Relaxed crystal structures

V2W5Mo5 (C2/m), relaxed in r2SCAN:
{"group": "C2/m", "cell": {"a": 13.279, "b": 4.428, "c": 7.659, "beta": 125.21}, "sites": [["V", "4i", 0.1677, 0, 0.8365], ["W", "2a", 0, 0, 0], ["W", "4i", 0.083, 0, 0.4187], ["W", "4i", 0.2506, 0, 0.2487], ["Mo", "2d", 0, 0.5, 0.5], ["Mo", "4i", 0.3331, 0, 0.6682], ["Mo", "4i", 0.4139, 0, 0.0829]]}

V4W3Al (R3m), relaxed in r2SCAN:
{"group": "R3m", "cell": {"a": 4.319, "c": 21.536}, "sites": [["Al", "3a", 0, 0, 0], ["W", "3a", 0, 0, 0.1258], ["W", "3a", 0, 0, 0.2554], ["V", "3a", 0, 0, 0.3789], ["W", "3a", 0, 0, 0.5015], ["V", "3a", 0, 0, 0.6238], ["V", "3a", 0, 0, 0.7462], ["V", "3a", 0, 0, 0.875]]}

HfVW (Imma), relaxed in r2SCAN:
{"group": "Imma", "cell": {"a": 5.261, "b": 5.273, "c": 7.393}, "sites": [["Hf", "4e", 0, 0.25, 0.6252], ["V", "4a", 0, 0, 0], ["W", "4c", 0.25, 0.25, 0.25]]}
